Relaxed structures: amorphous C48H27B25 at 2.007 g/cm³

A learned potential made each cell by melting and quenching, and DFT then relaxed it at 0 K.

A cell of the glass, at a fixed density (B31C59H33), relaxed in r2SCAN+rVV10:
123
Lattice="9.623 0 0 0 9.623 0 0 0 9.623" pbc="T T T"
H 9.371 0.692 0.125
C 5.333 1.974 0.234
C 7.9 2.492 0.349
B 1.714 1.435 0.44
C 1.914 2.993 0.419
B 0.643 3.849 0.379
H 4.271 8.337 0.511
H 9.196 5.799 0.581
B 3.39 6.253 0.656
C 0.509 5.297 0.809
H 2.582 9.205 0.901
H 5.615 4.906 1.166
C 4.177 7.468 1.172
C 2.447 0.544 1.385
B 3.157 3.637 1.351
C 7.832 1.772 1.527
H 7.982 6.739 1.516
C 5.298 2.044 1.584
C 1.376 5.904 1.65
C 2.778 5.256 1.763
B 5.552 7.059 1.816
C 7.955 7.764 1.892
C 5.766 5.488 2.087
B 0.986 7.358 2.144
C 9.245 8.267 2.104
C 6.567 1.624 2.201
C 6.609 8.185 2.158
B 3.541 1.042 2.311
C 4.049 2.548 2.292
H 0.557 3.104 2.378
H 8.487 4.657 2.442
H 6.783 5.287 2.406
B 8.973 1.419 2.485
B 3.676 8.074 2.632
C 9.583 9.622 2.717
B 1.6 0.051 2.829
C 2.051 8.158 2.816
B 5.997 9.432 2.852
C 3.416 5.404 3.035
C 9.437 2.807 3.146
C 4.417 9.425 3.133
H 7.358 3.565 3.208
C 4.815 5.002 3.187
C 8.385 3.943 3.269
B 4.264 3.477 3.473
C 6.669 1.078 3.559
H 9.414 9.454 3.79
H 7.681 1.021 3.939
B 2.772 7.358 3.954
H 5.182 5.358 4.149
H 0.015 6.945 4.121
C 2.048 0.729 4.248
B 3.696 0.75 4.195
H 1.663 5.4 4.199
C 2.685 5.779 4.19
H 6.007 1.513 4.305
B 4.257 8.222 4.309
C 0.526 2.828 4.437
H 6.13 6.961 4.483
C 8.613 4.603 4.603
H 7.657 8.507 4.592
C 1.452 1.929 4.88
C 3.807 3.114 4.894
C 5.411 7.505 5.111
C 4.213 1.806 5.187
C 0.132 7.234 5.164
H 0.475 8.263 5.2
H 9.037 0.563 5.302
C 9.616 3.921 5.254
B 3.575 5.514 5.417
C 3.002 8.127 5.398
B 7.828 5.64 5.512
B 2.195 9.376 5.502
H 6.109 4.277 5.576
H 0.929 6.612 5.569
C 7.698 8.463 5.697
C 3.458 4.083 5.929
C 8.423 7.08 5.905
C 4.626 6.53 6.043
B 6.154 8.581 5.983
C 8.439 0.075 6.069
C 6.655 4.886 6.31
B 1.536 1.836 6.399
B 4.856 1.451 6.534
C 3.44 7.264 6.492
B 0.4 4.176 6.696
C 1.796 0.369 6.861
C 5.407 9.621 6.911
B 5.766 6.007 6.958
B 2.403 3.901 7.1
C 8.315 0.778 7.2
H 8.657 1.798 7.227
B 4.159 3.881 7.228
H 4.446 9.142 7.171
B 9.152 6.779 7.258
C 1.246 2.969 7.356
C 7.148 3.968 7.399
H 2.65 0.323 7.56
C 4.903 2.631 7.601
C 9.533 5.322 7.66
C 2.867 6.962 7.753
H 5.933 0.087 7.867
C 6.331 2.994 7.912
B 0.646 9.569 7.886
H 7.747 0.433 8.051
H 7.148 7.286 8.143
B 1.585 7.551 8.106
B 8.473 4.208 8.16
C 0.212 7.994 8.179
C 6.212 6.728 8.28
C 3.291 4.512 8.426
H 0.667 5.377 8.449
B 0.612 2.494 8.696
C 3.19 5.893 8.744
H 5.491 7.441 8.673
H 3.597 1.345 8.819
C 4.207 2.249 8.952
C 0.575 0.954 9.076
H 6.433 5.986 9.056
B 6.635 2.35 9.223
H 9.372 7.933 9.178
C 8.935 3.291 9.337
C 3.329 3.427 9.466

A cell of the glass, at a fixed density (B31C59H33), relaxed in r2SCAN+rVV10:
123
Lattice="9.623 0 0 0 9.623 0 0 0 9.623" pbc="T T T"
C 1.213 4.644 0.046
C 4.303 9.193 0.077
H 8.154 1.683 0.163
C 5.999 5.875 0.195
H 2.594 7.606 0.284
C 9.045 9.377 0.409
H 0.252 1.791 0.508
C 5.089 8.166 0.524
B 3.172 0.442 0.64
B 7.417 6.356 0.594
H 0.43 9.047 0.711
C 5.106 2.309 0.825
C 8.562 5.31 0.934
C 1.947 5.66 0.884
C 5.376 3.733 1.07
H 7.914 4.435 1.189
H 4.133 2.09 1.298
B 7.123 7.892 1.301
H 5.807 1.65 1.362
H 2.713 5.133 1.489
C 8.004 9.113 1.508
B 5.586 6.191 1.686
C 5.48 7.704 1.891
B 1.05 6.36 1.963
C 2.692 0.434 2.103
H 1.145 2.938 2.104
H 0.411 0.814 2.217
C 9.216 5.847 2.175
B 5.114 4.43 2.372
B 2.141 8.773 2.355
H 8.628 6.675 2.573
C 8.055 0.212 2.688
H 5.86 5.5 2.73
C 1.541 7.536 2.819
H 4.245 9.078 2.847
H 9.147 5.101 2.959
C 9.363 0.847 3.065
C 0.828 3.086 3.138
C 5.032 8.346 3.185
B 2.816 1.22 3.434
H 0.768 4.14 3.37
C 9.302 2.286 3.533
C 4.355 4.02 3.588
C 7.049 0.421 3.7
H 4.056 1.495 3.937
H 6.696 4.032 3.889
C 5.908 9.272 3.947
B 3.524 2.733 3.951
B 1.856 2.456 4.126
B 0.669 8.044 4.117
B 2.381 7.066 4.219
C 0.451 0.053 4.258
B 4.106 7.482 4.257
C 8.438 2.636 4.514
C 1.735 0.834 4.641
B 7.204 1.698 4.558
C 4.207 4.952 4.634
C 9.234 6.89 4.641
C 1.892 5.671 4.835
C 6.969 4.428 4.867
B 6.627 5.958 4.884
C 5.032 6.133 4.855
B 0.392 5.615 5.017
H 1.697 7.917 5.034
H 9.408 0.164 5.113
C 7.815 6.973 5.068
C 8.331 3.954 5.159
H 7.522 8.012 5.216
C 5.285 9.492 5.203
C 2.742 3.176 5.355
C 2.889 4.706 5.37
C 6.077 2.183 5.489
C 4.373 8.535 5.753
C 5.245 1.122 5.865
B 1.469 2.095 5.903
C 6.199 3.538 5.906
B 4.48 7.014 6.025
B 2.37 0.629 6.07
C 9.173 4.683 6.066
H 8.163 0.551 6.171
B 8.953 6.369 6.247
C 4.056 1.068 6.645
B 3.009 2.255 6.6
C 3.539 9.276 6.702
H 8.988 8.472 6.808
B 2.736 5.352 6.858
C 9.602 7.603 7.032
C 5.949 4.171 7.123
H 6.193 5.228 7.123
H 6.241 7.043 7.088
C 8.089 0.814 7.221
C 0.638 2.466 7.194
C 3.699 6.422 7.203
H 7.419 1.687 7.256
C 0.198 3.981 7.26
C 1.23 7.877 7.513
B 2.013 9.287 7.547
H 5.987 8.664 7.715
H 7.558 0.048 7.771
B 1.482 4.756 7.846
B 2.131 6.683 7.945
B 9.274 1.449 7.956
C 6.276 7.653 7.993
B 3.704 1.824 8.091
H 8.06 4.93 8.081
B 1.999 2.375 8.212
H 7.33 7.668 8.284
B 3.661 9.526 8.331
C 5.631 3.633 8.371
C 8.777 4.16 8.378
H 5.929 1.31 8.461
H 8.147 3.297 8.605
B 3.971 6.586 8.681
C 2.471 0.871 8.795
B 5.198 2.198 8.836
C 2.16 3.764 8.937
C 5.405 7.109 9.101
H 8.801 8.733 9.188
H 3.161 4.011 9.282
C 9.135 1.238 9.544
C 5.68 4.455 9.546
C 2.641 6.587 9.501
C 9.452 4.695 9.567

A cell of the glass, at a fixed density (B30C59H34), relaxed in r2SCAN+rVV10:
123
Lattice="9.5937 0 0 0 9.5937 0 0 0 9.5937" pbc="T T T"
B 7.225 5.911 0.081
C 3.5 3.718 0.176
H 1.389 9.374 0.306
C 8.405 4.86 0.384
B 2.982 6.21 0.364
C 9.276 2.5 0.517
C 2.587 4.699 0.517
C 8.193 3.437 0.56
C 4.535 6.443 0.569
C 2.015 7.382 0.81
C 6.803 3.068 0.927
H 6.24 4.015 0.93
H 9.003 1.534 0.964
B 4.809 1.779 0.97
C 3.454 2.478 0.972
C 0.087 5.302 0.951
B 0.506 6.853 1.014
C 7.24 7.203 0.965
C 4.882 7.827 1.023
B 1.237 4.344 1.09
C 6.195 8.21 1.073
C 6.672 0.013 1.283
H 9.446 8.827 1.335
H 4.71 5.775 1.434
H 7.688 0.029 1.675
C 3.942 8.626 1.749
C 2.391 2.104 1.868
C 2.637 8.199 1.903
B 1.005 2.851 1.976
C 9.423 7.981 2.035
C 5.771 0.933 2.094
B 6.247 2.4 2.302
B 8.089 7.34 2.288
B 4.463 0.313 2.416
H 7.432 4.636 2.494
B 2.849 1.059 2.865
H 4.803 3.807 2.95
H 0.103 5.53 3.147
C 1.919 8.618 3.074
H 2.604 4.866 3.172
H 8.839 3.25 3.311
C 5.785 3.475 3.334
H 4.29 6.535 3.251
C 0.596 8.215 3.258
C 0.21 2.743 3.378
C 6.793 4.603 3.382
H 9.547 1.668 3.494
B 6.47 6.072 3.69
H 7.549 9.522 3.715
C 7.974 6.793 3.829
C 5.174 6.892 3.757
B 4.051 0.88 3.968
C 9.237 5.962 4.025
H 2.423 6.35 4.128
C 2.622 9.389 4.135
H 7.51 4.336 4.169
C 2.567 5.268 4.191
B 9.527 7.461 4.471
C 5.116 8.062 4.454
H 3.535 3.016 4.643
H 3.565 5.131 4.635
H 1.858 2.592 4.658
C 0.911 3.155 4.746
C 4.066 9.101 4.721
C 7.153 9.552 4.728
B 5.545 2.962 4.775
H 9.123 5.226 4.817
H 1.915 0.077 4.903
C 4.135 2.143 4.925
H 7.951 1.835 5.117
B 1.533 4.59 5.149
C 6.389 8.374 5.204
B 7.291 7.084 5.261
C 7.384 1 5.537
H 9.585 7.687 5.644
H 0.146 0.205 5.821
H 3.553 7.167 5.768
B 0.413 2.499 6.079
C 6.134 3.462 6.056
B 3.925 0.062 6.215
C 3.778 1.588 6.205
H 6.087 8.627 6.21
H 8.262 5.423 6.411
H 1.642 0.744 6.542
C 0.574 0.971 6.475
C 7.338 6.005 6.497
B 6.182 4.883 6.602
C 1.428 5.206 6.617
H 2.042 2.629 6.904
C 3.464 7.208 6.857
B 6.842 1.179 6.973
C 3.107 2.447 7.148
H 3.481 3.474 7.09
C 6.267 2.604 7.189
B 2.26 6.307 7.265
C 0.122 3.28 7.383
C 4.632 6.465 7.367
H 1.044 7.835 7.355
C 3.746 8.655 7.36
C 0.561 4.606 7.566
C 4.957 5.089 7.646
C 9.543 0.911 7.837
C 5.642 7.253 7.877
B 5.329 8.726 7.887
B 7.04 6.61 7.985
C 6.616 0.039 8.064
H 3.05 2.058 8.16
C 9.252 9.248 8.299
C 5.673 2.889 8.404
C 0.641 8.113 8.359
B 9.425 2.299 8.499
H 2.274 6.235 8.504
B 7.849 8.779 8.523
B 4.595 3.983 8.621
B 3.073 9.15 8.637
B 0.063 5.457 8.756
B 5.561 5.945 9.015
C 9.471 6.964 8.979
H 3.538 0.537 9.131
C 8.013 7.308 9.114
C 1.797 8.531 9.318
B 6.555 0.701 9.448
C 5.985 2.107 9.559

A cell of the glass, at a fixed density (B31C59H33), relaxed in r2SCAN+rVV10:
123
Lattice="9.623 0 0 0 9.623 0 0 0 9.623" pbc="T T T"
B 6.773 4.191 0.088
B 0.244 6.241 0.092
B 2.441 4.128 0.157
C 5.182 7.806 0.193
B 9.071 0.908 0.411
B 7.375 9.053 0.446
C 4.796 5.189 0.641
B 1.04 7.809 0.623
C 5.737 2.117 0.74
C 3.373 5.351 0.678
H 3.226 0.551 0.756
H 5.427 1.08 0.766
B 0.815 4.655 0.968
C 0.072 3.269 1.185
H 5.307 7.384 1.19
C 5.773 4.358 1.353
H 3.219 8.174 1.432
H 1.672 1.934 1.639
H 8.694 3.481 1.613
C 5.33 2.978 1.696
C 2.189 7.962 1.717
C 8.856 0.517 1.937
B 0.64 6.071 1.942
B 2.331 5.195 2.031
C 7.676 9.22 1.999
H 6.212 4.986 2.148
H 8.13 6.466 2.102
C 0.87 2.418 2.209
H 1.867 8.858 2.272
H 4.681 2.731 2.53
C 1.954 6.754 2.605
C 9.521 1.387 2.768
C 8.931 6.195 2.803
C 6.975 8.556 3.041
C 2.417 4.151 3.259
H 8.636 5.259 3.287
H 9.605 8.15 3.346
C 1.492 3.16 3.375
H 5.434 6.026 3.465
B 5.441 8.278 3.455
H 3.556 9.383 3.514
H 8.65 2.811 3.674
H 4.86 0.871 3.772
C 4.817 6.863 3.822
H 6.389 1.902 3.882
C 9.163 7.289 3.873
C 4.527 9.488 4.028
C 9.185 1.92 4.081
H 7.404 4 4.074
B 3.356 6.285 4.142
C 1.972 7.084 4.131
B 7.698 7.784 4.244
H 2.114 8.168 4.215
C 3.21 4.711 4.469
C 0.844 2.662 4.647
H 7.964 0.244 4.696
H 2.018 0.924 4.814
C 6.807 2.064 4.881
C 0.605 6.75 4.872
C 8.134 1.289 4.974
C 4.435 3.934 4.951
C 7.087 3.568 5.056
B 5.858 4.537 5.243
B 0.523 5.262 5.247
B -0.001 3.808 5.308
H 2.526 4.614 5.351
B 5.08 6.957 5.406
C 1.736 1.77 5.464
C 4.278 9.346 5.519
C 4.358 2.753 5.682
B 7.143 7.17 5.693
H 0.205 9.208 5.701
H 8.517 1.274 5.998
B 5.716 1.922 6.017
C 6.13 5.939 5.963
C 8.22 3.738 6.06
H 1.076 1.378 6.232
C 4.472 8.142 6.178
C 3.042 2.166 6.261
C 0.444 7.2 6.383
H 8.125 4.75 6.473
H 2.184 0.047 6.59
B 3.716 0.742 6.618
C 1.052 4.993 6.707
H 2.533 6.601 6.656
C 0.331 8.725 6.677
H 7.068 0.527 6.9
C 7.545 7.899 7.02
C 1.564 6.358 7.122
B 8.739 6.844 7.191
C 1.579 9.165 7.343
C 6.289 1.155 7.363
B 8.208 2.874 7.377
H 3.881 4.995 7.415
B 6.143 5.351 7.432
H 2.228 8.294 7.531
B 8.601 8.899 7.517
B 2.788 2.613 7.706
H 6.753 7.733 7.748
B 4.098 8.315 7.687
B 0.631 4.175 7.891
C 4.821 4.75 7.912
C 3.967 0.218 8.056
C 6.97 2.255 8.091
C 9.49 2.847 8.215
B 5.484 0.185 8.289
H 4.807 3.76 8.359
C 1.461 0.247 8.657
C 7.043 5.422 8.735
B 8.48 6.118 8.667
C 1.768 6.297 8.659
B 1.185 1.868 8.772
C 4.113 7.326 8.915
C 2.573 2.713 9.119
C 1.168 4.979 9.085
B 5.435 5.879 9.062
C 8.62 9.288 9.051
B 2.949 0.563 9.217
C 6.628 2.7 9.35
C 3.065 6.461 9.321
C 6.022 8.834 9.388
C 0.419 9.08 9.481
C 9.492 2.354 9.621

A cell of the glass, at a fixed density (B31C59H33), relaxed in r2SCAN+rVV10:
123
Lattice="9.623 0 0 0 9.623 0 0 0 9.623" pbc="T T T"
C 6.094 5.298 0.016
C 7.451 5.896 0.133
C 2.597 0.527 0.162
C 8.364 3.632 0.2
C 8.565 5.001 0.306
B 3.56 1.685 0.382
C 0.176 5.599 0.607
B 0.275 7.147 0.657
B 5.981 7.617 0.695
B 9.093 1.29 0.8
C 9.314 2.814 0.827
C 1.704 7.791 0.795
C 5.583 9.11 0.782
B 6.635 0.704 0.864
C 8.545 7.962 0.892
B 1.51 9.359 0.936
H 5.845 4.838 0.997
C 1.141 4.783 1.122
C 7.359 6.997 1.184
C 0.861 3.423 1.386
H 2.103 5.188 1.417
H 7.117 2.76 1.455
H 4.807 9.259 1.552
C 4.086 2.253 1.721
C 0.355 0.381 1.766
C 6.576 1.898 1.874
B 8.856 8.978 2.036
C 1.765 2.647 2.123
H 4.036 4.921 2.1
H 4.144 6.873 2.178
C 5.329 2.486 2.266
C 3.118 3.074 2.348
B 2.006 7.369 2.28
B 1.396 1.201 2.583
H 9.443 7.087 2.681
H 7.195 1.765 2.761
B 7.14 6.595 2.802
C 3.453 7.257 2.935
C 3.771 4.267 2.951
H 5.722 6.24 3.017
C 0.781 7.088 3.193
H 3.8 8.263 3.205
B 5.267 3.656 3.254
C 7.944 9.055 3.268
H 8.966 2.451 3.442
C 7.145 7.983 3.615
H 4.34 0.316 3.743
C 7.589 5.236 3.736
H 5.976 0.789 3.911
C 2.109 0.994 3.952
C 3.148 5.023 4.042
C 6.495 4.232 4.057
C 3.246 6.388 4.128
B 8.002 0.711 4.181
B 6.07 5.772 4.159
C 9.075 1.857 4.376
H 4.541 2.814 4.449
B 0.387 6.236 4.439
C 0.637 7.998 4.402
H 9.47 8.735 4.401
B 3.707 0.891 4.594
B 1.024 1.967 4.583
C 8.696 5.417 4.616
C 6.588 0.848 4.82
C 6.409 7.979 4.875
C 2.464 9.588 4.901
H 8.639 2.52 5.129
B 2.128 4.531 5.061
C 1.895 8.368 5.133
C 4.538 2.082 5.329
B 6.731 3.384 5.376
C 6.068 6.69 5.377
C 1.528 3.146 5.537
B 2.704 6.992 5.523
C 6.292 9.191 5.52
C 6.056 2.002 5.699
C 1.338 5.763 5.727
C 8.699 4.885 5.901
B 0.837 7.355 5.909
H 3.991 2.679 6.058
C 7.635 4.069 6.426
H 3.458 7.088 6.437
H 2.561 1.178 6.711
B 1.787 2.083 6.697
B 0.66 3.566 6.742
C 0.331 5.095 6.708
C 5.909 6.208 6.702
H 8.453 7.295 6.754
H 7.793 1.111 6.888
C 6.034 9.414 6.859
C 9.425 7.758 6.972
B 6.598 1.24 7.106
H 9.458 1.588 7.241
H 8.023 3.39 7.186
B 6.398 4.848 7.183
H 3.399 5.24 7.455
C 0.571 2.322 7.613
H 0.155 5.59 7.669
C 5.502 8.583 7.817
H 3.51 1.985 7.922
B 5.536 7.086 7.889
B 9.45 8.721 8.104
H 0.749 9.459 8.207
H 2.2 7.595 8.344
C 3.408 4.912 8.516
B 4.524 3.8 8.583
C 6.047 4.194 8.572
B 5.38 1.251 8.699
H 0.604 2.289 8.689
C 4.207 2.3 8.716
H 2.39 4.543 8.686
H 7.434 8.343 8.683
H 2.078 0.739 8.835
C 6.933 1.596 8.812
H 7.624 6.433 8.8
C 4.985 9.373 8.926
B 7.102 3.114 9.042
B 3.745 6.338 9.157
C 8.283 8.82 9.178
C 2.789 7.599 9.289
B 3.518 8.999 9.26
C 5.261 6.542 9.418
C 7.954 0.652 9.557

A cell of the glass, at a fixed density (B31C59H33), relaxed in r2SCAN+rVV10:
123
Lattice="9.623 0 0 0 9.623 0 0 0 9.623" pbc="T T T"
H 1.991 0.573 0.03
C 2.381 6.109 0.046
C 7.042 8.168 0.157
C 1.137 5.403 0.311
B 8.466 7.656 0.272
C 4.231 7.641 0.451
B 7.613 1.522 0.715
H 6.151 5.289 0.816
C 2.946 7.124 0.822
C 6.247 8.954 1.009
H 6.078 2.731 1.067
C 1.148 2.768 1.125
C 8.266 2.884 1.123
C 4.861 8.752 1.154
C 0.157 5.777 1.289
C 3.612 1.56 1.35
C 8.914 6.802 1.475
C 7.102 0.371 1.719
B 6.723 4.72 1.69
B 3.751 0.042 1.761
C 6.838 3.159 1.755
H 4.502 1.908 1.919
B 2.446 2.467 2
C 9.549 3.06 1.972
B 8.5 9.513 2.04
B 0.672 4.543 2.096
B 2.53 7.475 2.266
C 2.998 3.859 2.607
H 7.256 7.519 2.628
C 2.068 4.862 2.748
C 8.055 6.77 2.723
C 2.704 8.98 2.77
C 7.417 5.391 2.876
C 9.611 9.492 2.939
B 1.516 0.361 2.958
H 5.488 0.69 3.021
C 6.54 0.996 3.015
C 6.633 2.548 3.14
C 4.306 3.991 3.141
H 8.216 4.737 3.261
C 2.44 6.206 3.261
C 1.708 1.831 3.352
B 0.288 2.437 3.418
H 5.099 7.989 3.515
C 4.85 5.17 3.636
B 5.209 2.887 3.722
B 3.911 6.364 3.779
H 0.079 6.309 3.904
B 6.303 5.473 3.987
H 1.766 6.56 4.046
C 8.879 7.026 3.98
B 9.438 8.475 4.081
H 2.382 1.994 4.179
C 7.132 0.487 4.273
B 8.708 0.546 4.293
B 7.657 2.935 4.317
B 3.28 8.777 4.26
C 4.451 7.723 4.385
C 8.942 2.146 4.646
C 4.62 2.21 4.995
H 2.155 0.779 5.145
H 2.978 3.607 5.13
H 7.367 3.822 5.076
C 6.722 6.267 5.24
C 8.166 6.763 5.304
C 6.283 0.405 5.362
C 4.955 0.964 5.498
H 1.397 4.438 5.548
B 5.531 7.37 5.495
C 2.551 9.456 5.509
C 9.385 9.022 5.607
C 3.629 2.996 5.747
H 2.635 6.845 5.698
H 8.754 6.001 5.842
B 6.8 8.767 5.934
B 1.376 8.545 5.999
C 8.197 8.138 6.103
C 9.309 2.099 6.164
B 3.824 0.259 6.349
C 1.988 7.175 6.533
H 5.716 8.17 6.507
B 0.151 0.649 6.611
C 1.123 4.465 6.618
C 6.155 6.055 6.581
H 8.326 1.865 6.676
B 4.431 4.042 6.696
H 6.51 3.563 6.892
C 4.87 5.566 6.923
B 0.143 3.34 7.053
B 1.704 5.766 7.101
B 3.153 2.769 7.23
H 2.742 7.621 7.188
B 8.245 7.404 7.443
C 5.623 3.335 7.5
H 5.583 2.248 7.572
C 7.069 6.45 7.691
C 0.851 0.22 7.945
C 3.917 0.208 7.877
B 2.4 4.202 7.879
C 4.27 6.086 8.149
H 7.359 5.519 8.196
H 4.945 0.196 8.253
C 3.202 1.55 8.298
H 3.386 9.015 8.36
H 5.761 3.774 8.484
C 2.977 5.619 8.46
C 9.305 7.564 8.534
C 9.523 3.278 8.591
H 0.227 6.61 8.643
C 0.633 8.67 8.625
C 1.76 1.152 8.747
B 6.355 7.29 8.798
H 7.417 3.418 8.868
C 4.891 7.032 8.977
H 7.335 1.354 9.187
B 1.195 4.072 9.171
B 0.875 2.321 9.292
H 5.023 1.85 9.364
C 8.323 3.652 9.414
H 1.261 8.562 9.514
C 3.977 2.074 9.568
H 3.899 3.17 9.616
H 8.296 4.733 9.607
